Relaxed surfaces of InAs6Si18 (C2/m)

Miller indices refer to the conventional cell with roughly a = 6.5 Å, b = 11.3 Å, c = 15.7 Å, beta = 98.0°. A slab's termination, or an adsorbate's site, needn't be the most stable one. Unless it was free, the lattice is the bulk crystal's, which may come from another functional.

A (001) slab (12 As, 2 In and 36 Si atoms), relaxed in r2SCAN:
50
Lattice="6.547 0 0 0.0012 11.3404 0 0 0 30.0556" pbc="T T F"
In 0.025 11.332 7.455
As 4.364 3.786 9.622
As 1.086 5.665 9.624
As 4.357 7.545 9.617
As 1.079 1.857 9.725
As 1.072 9.475 9.732
As 4.419 11.336 9.726
Si 3.305 1.918 10.699
Si 6.526 3.805 10.683
Si 3.263 5.664 10.679
Si 6.517 7.521 10.68
Si 3.301 9.415 10.695
Si 0.015 0.001 10.823
Si 3.276 1.888 13.044
Si 0.004 3.771 13.025
Si 3.273 5.663 13.022
Si 6.539 7.553 13.021
Si 3.273 9.446 13.04
Si 0.002 0.004 13.136
Si 2.183 3.779 13.842
Si 5.456 5.657 13.823
Si 2.173 7.551 13.822
Si 5.449 1.905 13.872
Si 5.452 9.436 13.852
Si 2.203 11.338 13.871
Si 2.188 0.001 16.233
Si 5.452 1.895 16.232
Si 2.178 3.773 16.214
Si 5.459 5.647 16.184
Si 2.159 7.555 16.185
Si 5.457 9.457 16.204
Si 4.358 7.548 16.92
Si 4.369 -0.001 17.034
Si 1.088 1.889 17.034
Si 4.357 3.781 17.031
Si 1.085 5.664 17.011
Si 1.089 9.446 17.015
Si 4.346 7.551 19.232
Si 4.391 0.031 19.376
Si 1.098 1.888 19.377
Si 4.382 3.747 19.373
Si 1.055 5.634 19.357
Si 1.061 9.477 19.36
As 3.282 5.695 20.331
As 6.49 7.557 20.329
As 3.29 9.418 20.324
As 0.004 0.007 20.438
As 3.274 1.887 20.431
As 6.544 3.766 20.434
In 4.337 7.56 22.601

A (130) slab (24 As, 4 In and 72 Si atoms), relaxed in r2SCAN with the first 38 atoms held:
100
Lattice="11.3404 0 0 1.8819 15.7531 0 0 0 27.2486" pbc="T T F"
Si 3.775 9.223 11.586
Si 7.553 9.194 11.583
Si 11.334 9.223 11.584
Si 7.552 11.518 11.745
Si 3.773 11.559 11.749
Si 11.332 11.559 11.747
In 7.551 15.076 11.991
Si 1.888 2.84 12.236
Si 9.447 2.84 12.234
Si 5.669 2.88 12.238
Si 1.886 5.175 12.399
Si 5.667 5.205 12.399
Si 9.445 5.175 12.397
As 1.882 12.503 12.92
As 5.673 12.506 12.901
As 9.43 12.505 12.9
Si 3.773 5.908 13.544
Si 7.56 5.908 13.547
Si 11.334 5.908 13.536
Si 3.777 8.265 13.705
Si 7.556 8.264 13.713
Si 11.33 8.265 13.701
As 1.877 1.666 14.348
As 5.668 1.669 14.328
As 9.46 1.668 14.349
Si 1.883 8.968 14.849
Si 5.664 8.997 14.849
Si 9.445 8.997 14.851
Si 1.881 11.293 15.011
Si 5.661 11.333 15.012
Si 9.443 11.333 15.014
In 1.881 14.85 15.257
Si 3.777 2.614 15.5
Si 7.558 2.614 15.502
Si 11.338 2.655 15.503
Si 3.774 4.95 15.663
Si 7.556 4.95 15.665
Si 11.337 4.979 15.665
Si 3.769 7.268 7.21
Si 7.556 7.269 7.211
Si 11.337 7.34 7.184
As 5.667 2.357 7.743
As 1.835 2.563 7.682
As 9.498 2.568 7.681
Si 5.662 8.464 7.849
Si 1.899 8.5 7.856
Si 9.431 8.496 7.853
In 11.333 0.401 8.42
Si 3.806 3.233 8.866
Si 7.526 3.235 8.867
Si 11.338 3.456 8.856
Si 1.893 10.543 8.884
Si 5.659 10.512 8.882
Si 9.438 10.538 8.883
Si 3.768 5.642 9.009
Si 7.56 5.644 9.011
Si 11.338 5.806 9.025
As 3.781 11.987 9.328
As 7.543 11.972 9.333
As 11.336 11.988 9.324
Si 1.906 6.212 10.286
Si 5.662 6.183 10.26
Si 9.427 6.209 10.284
Si 1.889 8.596 10.412
Si 5.66 8.571 10.407
Si 9.444 8.591 10.406
As 3.787 2.006 11.019
As 7.548 2.005 11.018
As 11.338 2.129 10.954
As 3.762 12.167 16.23
As 11.342 12.168 16.231
As 7.552 12.044 16.295
Si 1.89 5.602 16.842
Si 5.661 5.577 16.837
Si 9.446 5.582 16.842
Si 1.887 7.99 16.989
Si 5.644 7.961 16.962
Si 9.463 7.964 16.965
As 3.769 2.186 17.92
As 7.554 2.185 17.924
As 11.347 2.201 17.916
Si 7.552 8.367 18.223
Si 3.781 8.531 18.24
Si 11.33 8.529 18.238
Si 5.657 3.63 18.364
Si 9.452 3.635 18.366
Si 1.891 3.661 18.366
Si 7.552 10.717 18.392
Si 3.744 10.94 18.382
Si 11.364 10.938 18.382
In 7.557 13.772 18.829
Si 1.887 5.709 19.399
Si 5.651 5.673 19.393
Si 9.459 5.677 19.396
As 1.883 11.816 19.505
As 5.715 11.61 19.567
As 9.392 11.604 19.567
Si 3.78 6.904 20.038
Si 11.334 6.904 20.037
Si 7.553 6.833 20.065

A (100) slab (24 As, 4 In and 72 Si atoms), relaxed in r2SCAN with the first 34 atoms held:
100
Lattice="11.3393 0 0 0 15.8651 0 0 0 27.1524" pbc="T T F"
Si 1.889 10.503 11.221
Si 5.67 10.473 11.223
Si 9.451 10.503 11.221
As 3.792 13.984 11.831
As 7.548 13.984 11.831
As 0 13.988 11.85
As 1.878 3.227 12.238
As 5.67 3.222 12.219
As 9.461 3.227 12.238
Si 0 6.737 12.846
Si 3.781 6.708 12.848
Si 7.558 6.708 12.848
Si 0 4.429 13.167
Si 3.781 4.389 13.172
Si 7.558 4.389 13.172
Si 1.896 9.999 13.492
Si 5.67 10 13.497
Si 9.443 9.999 13.492
In 0 0.897 13.656
Si 1.896 7.66 13.82
Si 5.67 7.659 13.815
Si 9.443 7.66 13.82
Si 0 13.23 14.145
Si 3.781 13.27 14.14
Si 7.558 13.27 14.14
Si 0 10.922 14.466
Si 3.781 10.951 14.464
Si 7.558 10.951 14.464
As 1.878 14.432 15.074
As 5.67 14.436 15.093
As 9.461 14.432 15.074
As 0 3.671 15.461
As 3.792 3.675 15.48
As 7.548 3.675 15.48
Si 5.67 7.624 7.343
Si 1.891 7.597 7.356
Si 9.448 7.597 7.356
Si 0 8.907 7.735
Si 3.773 8.92 7.731
Si 7.566 8.92 7.731
Si 0 11.134 8.303
Si 3.778 11.143 8.292
Si 7.562 11.143 8.292
As 5.67 12.649 8.431
As 1.886 12.655 8.427
As 9.453 12.655 8.427
As 3.836 3.074 8.837
As 7.503 3.074 8.837
As 0 3.195 8.768
In 0 0.461 9.167
Si 1.901 6.405 9.474
Si 9.439 6.405 9.474
Si 5.67 6.502 9.478
Si 1.925 4.018 9.893
Si 9.414 4.018 9.893
Si 5.67 4.148 9.879
In 5.67 1.021 9.977
Si 0 9.593 10.225
Si 3.774 9.61 10.215
Si 7.566 9.61 10.215
Si 0 7.225 10.555
Si 3.765 7.258 10.573
Si 7.575 7.258 10.573
Si 1.901 12.787 10.892
Si 5.67 12.759 10.895
Si 9.438 12.787 10.892
Si 1.878 7.187 16.04
Si 5.67 7.203 16.039
Si 9.461 7.187 16.04
Si 1.896 4.897 16.391
Si 5.67 4.918 16.387
Si 9.443 4.897 16.391
Si 3.753 10.411 16.738
Si 7.586 10.411 16.738
Si 0 10.448 16.759
Si 0 8.081 17.066
Si 3.769 8.056 17.06
Si 7.57 8.056 17.06
Si 5.67 13.474 17.403
Si 1.853 13.669 17.431
Si 9.486 13.669 17.431
In 5.67 0.655 17.471
Si 5.67 11.13 17.834
Si 1.894 11.275 17.844
Si 9.445 11.275 17.844
As 0 14.743 18.387
As 3.837 14.504 18.488
As 7.502 14.504 18.488
As 5.67 5.022 18.846
As 1.882 5.019 18.852
As 9.458 5.019 18.852
Si 0 6.541 18.981
Si 3.771 6.522 18.98
Si 7.569 6.522 18.98
Si 3.767 8.738 19.563
Si 7.572 8.738 19.563
Si 0 8.76 19.568
Si 5.67 10.019 19.97
Si 1.891 10.064 19.95
Si 9.448 10.064 19.95

A (20-1) slab (24 As, 4 In and 72 Si atoms), relaxed in r2SCAN with the first 38 atoms held:
100
Lattice="11.3393 0 0 5.6697 15.7541 0 0 0 27.2432" pbc="T T F"
Si 5.67 9.415 11.579
Si 9.451 9.444 11.583
Si 13.228 9.444 11.583
Si 5.67 11.739 11.74
Si 9.451 11.78 11.744
Si 13.228 11.78 11.744
In 5.67 15.297 11.989
Si 3.781 3.059 12.234
Si 7.558 3.059 12.234
Si 11.339 3.1 12.237
Si 3.781 5.395 12.394
Si 7.558 5.395 12.394
Si 11.339 5.424 12.398
As 7.548 12.725 12.897
As 11.339 12.725 12.917
As 15.131 12.725 12.897
Si 5.67 6.127 13.537
Si 9.443 6.127 13.542
Si 13.236 6.127 13.542
Si 5.67 8.483 13.707
Si 9.443 8.484 13.702
Si 13.236 8.484 13.702
As 3.792 1.886 14.346
As 7.548 1.886 14.346
As 11.339 1.885 14.327
Si 3.781 9.215 14.849
Si 7.558 9.215 14.849
Si 11.339 9.186 14.845
Si 11.339 11.51 15.006
Si 7.558 11.551 15.01
Si 15.12 11.551 15.01
In 11.339 15.068 15.254
Si 1.889 2.831 15.499
Si 9.451 2.831 15.499
Si 5.67 2.871 15.503
Si 1.889 5.167 15.66
Si 5.67 5.196 15.664
Si 9.451 5.167 15.66
Si 9.45 7.487 7.207
Si 13.229 7.487 7.207
Si 5.67 7.559 7.182
As 11.339 2.568 7.744
As 3.832 2.79 7.679
As 7.508 2.79 7.679
Si 3.763 8.715 7.849
Si 7.576 8.715 7.849
Si 11.339 8.687 7.85
In 5.67 0.624 8.411
Si 1.858 3.453 8.864
Si 9.482 3.453 8.864
Si 5.67 3.677 8.857
Si 11.339 10.737 8.88
Si 7.573 10.757 8.88
Si 15.106 10.757 8.88
Si 9.447 5.861 9.006
Si 13.231 5.861 9.006
Si 5.67 6.028 9.026
As 5.67 12.191 9.325
As 9.461 12.206 9.324
As 13.217 12.206 9.324
Si 3.756 6.429 10.281
Si 7.583 6.429 10.281
Si 11.339 6.406 10.259
Si 3.771 8.811 10.404
Si 7.569 8.811 10.404
Si 11.339 8.796 10.409
As 1.881 2.226 11.017
As 9.459 2.226 11.017
As 5.67 2.345 10.951
As 9.459 12.384 16.226
As 13.22 12.384 16.226
As 5.67 12.265 16.292
Si 3.771 5.799 16.839
Si 7.569 5.799 16.839
Si 11.339 5.814 16.834
Si 3.756 8.181 16.962
Si 7.583 8.181 16.962
Si 11.339 8.205 16.984
As 1.878 2.404 17.92
As 5.67 2.419 17.918
As 9.461 2.404 17.92
Si 5.67 8.582 18.218
Si 9.447 8.749 18.237
Si 13.231 8.749 18.237
Si 3.766 3.854 18.363
Si 7.573 3.854 18.363
Si 11.339 3.874 18.363
Si 5.67 10.933 18.386
Si 9.482 11.158 18.379
Si 13.197 11.158 18.379
In 5.67 13.986 18.832
Si 3.763 5.895 19.394
Si 7.576 5.895 19.394
Si 11.339 5.923 19.393
As 11.339 12.042 19.499
As 7.508 11.82 19.564
As 15.171 11.82 19.564
Si 9.45 7.123 20.036
Si 13.229 7.123 20.036
Si 5.67 7.051 20.061

A (111) slab (18 As, 3 In and 54 Si atoms), relaxed in r2SCAN:
75
Lattice="6.547 0 0 -2.1863 17.4359 0 0 0 29.6709" pbc="T T F"
Si 0.107 4.873 7.085
As 0.874 2.466 7.438
Si 1.763 6.299 7.884
Si 2.93 2.775 8.457
Si 4.623 8.922 8.536
Si 1.461 10.71 8.478
As 3.187 12.306 8.519
Si 2.318 8.468 8.7
Si 3.405 4.968 8.82
As 4.248 0.895 9.023
Si 5.649 5.42 9.181
Si -0.101 1.807 9.545
In 1.386 14.229 9.67
Si 4.347 10.791 9.887
Si 5.497 7.516 10.19
As 0.072 11.604 10.234
Si -0.035 3.841 10.635
As -1.165 17.37 10.639
Si 1.148 8.085 10.696
Si 2.207 4.449 10.85
Si 3.214 0.808 11.19
Si 1.15 10.145 11.78
Si 2.223 6.524 12.01
As 3.357 11.049 12.129
Si 3.269 2.905 12.231
Si 4.426 7.24 12.266
As 2.134 16.447 12.379
Si 5.439 3.64 12.671
Si 4.319 17.401 12.815
Si 4.388 9.28 13.394
Si 5.471 5.743 13.698
Si -0.019 2.023 13.93
As 0.004 10.251 13.913
Si 1.124 6.416 14.064
As -1.145 15.65 14.099
Si 2.164 2.768 14.275
Si 1.058 16.543 14.534
In 4.359 12.524 14.835
Si 1.114 8.505 15.137
Si 2.195 4.844 15.396
Si 3.235 1.196 15.607
As 3.317 9.398 15.572
Si 4.377 5.59 15.741
As 2.168 14.797 15.758
Si 5.434 1.869 15.973
Si 4.331 15.768 16.277
Si 4.4 7.648 16.856
Si 5.466 3.972 16.999
As 0.038 8.601 17.292
Si 6.479 0.373 17.405
Si 1.09 4.707 17.44
As -1.185 14 17.542
Si 2.135 1.088 17.661
Si 1.022 14.904 17.891
Si 1.144 6.805 18.481
Si 2.152 3.164 18.821
Si 4.393 3.772 19.035
As 3.337 7.678 19.031
Si 1.024 16.963 18.975
As 2.1 13.444 19.437
Si 5.409 0.096 19.481
Si 4.372 14.257 19.784
In 0.786 10.82 20.001
Si 4.459 5.806 20.126
Si 5.257 2.192 20.49
As 0.11 6.717 20.648
Si 0.953 2.644 20.851
Si -0.146 16.581 20.971
Si 4.096 16.126 21.135
Si 1.428 4.837 21.214
As -1.015 12.742 21.152
Si 0.711 14.338 21.193
Si 2.595 1.313 21.787
As 3.484 5.146 22.233
Si 4.251 2.74 22.585

A (201) slab (24 As, 4 In and 72 Si atoms), relaxed in r2SCAN with the first 26 atoms held:
100
Lattice="11.3393 0 0 -5.6697 16.6327 0 0 0 26.1156" pbc="T T F"
In 5.67 3.216 11.511
As 5.67 6.289 12.741
Si 3.781 9.83 12.679
Si 7.558 9.83 12.679
Si 0 9.858 12.671
Si -1.896 13.184 12.669
Si 1.896 13.184 12.669
Si 5.67 13.186 12.673
Si -3.781 16.518 12.667
Si 0 16.48 12.68
Si 3.781 16.518 12.667
As -1.878 6.297 12.759
As 1.878 6.297 12.759
As 0 1.215 13.374
As 3.792 1.208 13.357
As 7.548 1.208 13.357
Si 3.781 7.619 13.449
Si 7.558 7.619 13.449
Si 0 7.658 13.436
Si -1.896 10.953 13.447
Si 1.896 10.953 13.447
Si 5.67 10.952 13.442
Si -3.781 14.307 13.437
Si 0 14.279 13.445
Si 3.781 14.307 13.437
In 0 4.288 14.604
Si -1.886 8.434 7.071
Si 1.886 8.434 7.071
Si 5.67 8.458 7.064
Si -3.801 13.19 7.157
Si 3.801 13.19 7.157
As -1.956 14.868 7.223
As 1.956 14.868 7.223
As 5.67 14.812 7.311
Si 0 13.6 7.655
Si 0 7.244 7.777
Si 3.786 7.261 7.765
Si 7.553 7.261 7.765
In 0 1.177 7.851
As 0 5.5 9.439
Si 5.67 8.85 9.448
Si -3.778 12.213 9.419
Si 3.778 12.213 9.419
As 3.792 5.525 9.453
As 7.547 5.525 9.453
Si -1.903 8.809 9.457
Si 1.903 8.809 9.457
Si 0 12.209 9.557
Si -1.885 15.35 9.57
Si 1.885 15.35 9.57
Si 5.67 15.281 9.654
As 1.87 0.061 10.249
As 9.469 0.061 10.249
As 5.67 0.081 10.266
Si 0 9.93 10.254
Si 3.775 9.98 10.254
Si 7.565 9.98 10.254
Si -1.884 6.661 10.405
Si 1.884 6.661 10.405
Si 5.67 6.719 10.404
Si 5.67 13.126 10.405
Si -1.929 13.198 10.4
Si 1.929 13.198 10.4
Si 0 0.786 15.712
Si 3.785 0.844 15.711
Si 7.554 0.844 15.711
Si -1.929 10.939 15.716
Si 1.929 10.939 15.716
Si 5.67 11.011 15.71
As 0 7.423 15.849
As 3.799 7.443 15.866
As 7.54 7.443 15.866
Si -3.775 14.157 15.861
Si 0 14.207 15.862
Si 3.775 14.157 15.861
Si -1.885 8.787 16.546
Si 1.885 8.787 16.546
Si 5.67 8.856 16.462
Si 0 11.928 16.558
As 1.877 1.98 16.663
As 5.67 2.005 16.677
As 9.462 1.98 16.663
Si -3.778 11.924 16.697
Si 3.778 11.924 16.697
Si -1.903 15.329 16.658
Si 1.903 15.329 16.658
Si 5.67 15.288 16.668
Si 5.67 0.261 18.338
In 5.67 6.327 18.264
Si 1.883 0.244 18.35
Si 9.456 0.244 18.35
Si 0 10.537 18.461
As 5.67 9.325 18.804
As -1.956 9.269 18.893
As 1.956 9.269 18.893
Si 3.801 10.947 18.959
Si 7.538 10.947 18.959
Si -1.886 15.704 19.044
Si 1.886 15.704 19.044
Si 5.67 15.679 19.052
